Relaxed point defects in HfTi3N4 (Pm-3m)

Each is one defect in a periodic cell, named by the atoms that it adds and removes. Nearby atoms may have rearranged, and its site needn't be the most stable one. Unless it was free, the lattice is the bulk crystal's, which may come from another functional.

One interstitial He atom (HeHf2N8Ti6), relaxed in r2SCAN with the lattice free:
17
Lattice="-4.367 0.0001 -4.3668 -0.0001 4.3671 -4.3668 4.3978 -4.3978 -0.0305" pbc="T T T"
Hf 0.008 -0.007 -8.731
Ti -2.103 2.104 -8.543
N 0.033 -0.032 -6.563
Ti -2.103 0.182 -6.62
Ti -0.181 2.104 -6.62
N -2.244 2.245 -6.479
N 0.033 -2.205 -4.389
Hf 0.01 -0.009 -4.366
N 2.206 -0.032 -4.389
Ti -2.169 2.17 -4.363
N -2.157 0.033 -4.325
N -0.032 2.157 -4.325
N 2.355 -2.354 -2.344
Ti -2.169 -0.006 -2.188
N -0.032 0.033 -2.2
Ti 0.007 2.17 -2.188
He 1.241 -1.24 -1.232

One interstitial C atom (CHf8N32Ti24), relaxed in r2SCAN with the lattice free:
65
Lattice="8.6975 -0.0081 0.0082 -0.0081 8.6975 0.0082 8.6975 8.6975 8.7139" pbc="T T T"
N 6.45 4.311 0.022
Hf 8.673 4.319 0.014
N 4.313 6.448 0.022
Ti 6.469 6.467 0.017
Hf 4.321 8.671 0.014
Hf 4.214 4.212 0.121
N 2.881 2.878 1.454
N 8.662 4.338 2.19
Ti 6.543 4.384 2.195
Ti 4.386 6.54 2.195
N 6.504 6.502 2.205
Ti 8.627 6.526 2.176
N 10.837 6.492 2.203
Ti 6.528 8.625 2.176
Ti 10.796 8.615 2.244
N 4.34 8.66 2.19
N 8.66 8.658 2.2
N 6.495 10.834 2.203
Ti 8.617 10.794 2.244
Ti 10.763 4.446 2.278
N 4.479 4.477 2.256
Ti 4.449 10.76 2.278
C 10.781 10.778 2.26
Ti 6.485 6.483 4.384
N 8.665 6.494 4.375
Ti 10.864 6.526 4.413
N 13.028 6.49 4.395
N 6.496 8.662 4.375
Hf 8.66 8.658 4.38
N 10.84 8.658 4.38
Hf 13.026 8.663 4.375
N 8.66 10.838 4.38
Ti 10.796 10.794 4.423
N 13.038 10.84 4.386
Ti 6.528 10.862 4.413
N 6.493 13.026 4.395
Hf 8.665 13.024 4.375
N 10.842 13.035 4.386
Hf 13.018 13.016 4.375
Ti 10.864 8.625 6.512
N 13.028 8.643 6.548
N 8.665 8.662 6.544
N 10.837 10.834 6.546
Ti 13.084 10.835 6.506
N 15.202 10.825 6.544
Ti 8.627 10.862 6.512
N 8.645 13.026 6.548
Ti 10.837 13.081 6.506
N 10.827 15.199 6.544
Ti 15.183 8.646 6.563
N 13.011 13.008 6.598
Ti 15.167 13.013 6.579
Ti 8.648 15.18 6.563
Ti 13.015 15.164 6.579
N 15.185 15.182 6.561
Ti 10.763 10.76 8.592
N 13.177 10.774 8.569
N 10.776 13.174 8.569
Ti 15.24 10.835 8.662
N 17.36 10.84 8.708
Ti 10.837 15.238 8.662
N 17.343 15.188 8.726
N 15.19 17.34 8.726
N 10.842 17.357 8.708
Hf 17.363 17.36 8.728

One interstitial Cl atom (ClHf8N32Ti24), relaxed in r2SCAN with the lattice free:
65
Lattice="8.7577 0.0105 0.0105 0.0105 8.7577 0.0105 8.7788 8.7788 8.7788" pbc="T T T"
Hf 4.401 0.019 0.008
N 4.392 2.211 0.04
Hf 0.022 4.399 0.008
N 2.214 4.389 0.04
Hf 4.406 4.403 0.045
Hf 0.066 0.063 0.051
N 1.256 1.253 1.241
Ti 4.774 2.163 2.151
N 6.695 2.218 2.206
Ti 8.654 2.237 2.226
N 8.812 4.4 2.21
N 4.479 4.476 2.204
Ti 6.633 4.494 2.22
Ti 2.165 4.771 2.151
Ti 4.496 6.63 2.22
N 6.585 6.583 2.217
Ti 8.671 6.573 2.222
N 2.221 6.693 2.206
Ti 2.24 8.652 2.226
Ti 6.576 8.668 2.222
N 4.402 8.81 2.21
N 8.585 8.583 2.315
Cl 2.571 2.569 2.557
Hf 4.395 4.392 4.38
N 6.601 4.413 4.401
Hf 8.817 4.414 4.402
N 4.415 6.598 4.401
Ti 6.586 6.584 4.436
N 8.776 6.599 4.428
Hf 4.416 8.815 4.402
N 6.602 8.774 4.428
Hf 8.79 8.788 4.408
N 10.982 8.82 4.399
N 8.823 10.98 4.399
N 10.976 4.487 4.475
Ti 10.992 6.641 4.493
N 4.489 10.974 4.475
Ti 6.643 10.989 4.493
Ti 10.934 10.931 4.78
N 6.605 6.603 6.591
Ti 8.767 6.613 6.601
N 10.989 6.594 6.582
Ti 13.208 6.594 6.583
Ti 10.994 8.679 6.572
Ti 6.616 8.765 6.601
N 8.783 8.781 6.619
N 13.2 8.784 6.598
N 6.596 10.987 6.582
Ti 8.681 10.991 6.572
Ti 13.265 11 6.639
Ti 6.597 13.205 6.583
N 8.787 13.197 6.598
N 13.183 13.181 6.607
Ti 11.002 13.262 6.639
N 10.989 10.987 6.702
N 11.087 8.593 8.581
N 8.596 11.084 8.581
Ti 11.008 11.006 8.661
Ti 15.344 11.002 8.677
Ti 11.004 15.341 8.677
N 15.391 8.791 8.779
N 15.37 13.208 8.783
N 8.794 15.388 8.779
N 13.21 15.367 8.783
Ti 15.384 15.381 8.774

One interstitial F atom (FHf8N32Ti24), relaxed in r2SCAN with the lattice free:
65
Lattice="8.7157 0.0107 0.0107 0.0107 8.7157 0.0107 8.7371 8.7371 8.7371" pbc="T T T"
N 4.319 2.174 0.026
N 2.176 4.317 0.026
F 1.671 10.374 1.67
N 4.528 4.526 2.109
N 8.742 4.327 2.186
Ti 2.157 4.5 2.157
Ti 6.577 4.459 2.18
N 2.18 6.521 2.179
N 6.544 6.542 2.177
Ti 8.636 6.514 2.178
Ti 4.462 6.574 2.18
Ti 2.189 8.469 2.189
Ti 6.517 8.633 2.178
N 4.33 8.74 2.186
N 8.664 8.662 2.184
Ti 4.514 10.871 2.167
N 6.534 10.893 2.19
Ti 8.482 10.903 2.199
N 2.944 11.647 2.943
Hf 8.724 8.722 4.34
N 10.902 8.75 4.339
N 8.753 10.9 4.339
Hf 4.26 12.963 4.259
N 4.358 6.501 4.357
Ti 6.516 6.514 4.375
N 8.695 6.541 4.375
Hf 4.366 8.724 4.365
N 6.543 8.693 4.375
N 6.514 13.071 4.368
Hf 8.737 13.079 4.375
Ti 10.897 6.585 4.472
N 4.539 10.823 4.538
Ti 6.588 10.894 4.472
Ti 10.884 10.881 4.523
N 10.836 13.252 4.548
Ti 10.894 8.644 6.526
Ti 6.551 8.693 6.55
N 8.715 8.713 6.54
Ti 8.647 10.892 6.526
N 10.907 10.904 6.544
Ti 6.527 13.089 6.526
N 13.084 13.082 6.524
Ti 13.102 15.24 6.537
N 6.548 15.25 6.547
N 13.091 8.703 6.553
N 6.555 10.891 6.554
Ti 13.188 10.905 6.597
N 8.706 13.089 6.553
Ti 10.907 13.186 6.597
Ti 8.706 15.264 6.561
N 10.904 15.268 6.565
Ti 10.916 10.913 8.492
N 8.675 10.898 8.674
Ti 15.243 10.903 8.656
Hf 8.735 13.054 8.734
Hf 13.092 13.09 8.747
N 15.27 13.1 8.716
Ti 10.905 15.241 8.656
N 8.726 15.255 8.725
N 13.102 15.267 8.716
Ti 15.277 15.275 8.716
Hf 8.739 17.442 8.739
N 10.912 17.388 8.685
Hf 13.068 17.448 8.745
N 15.268 17.439 8.736
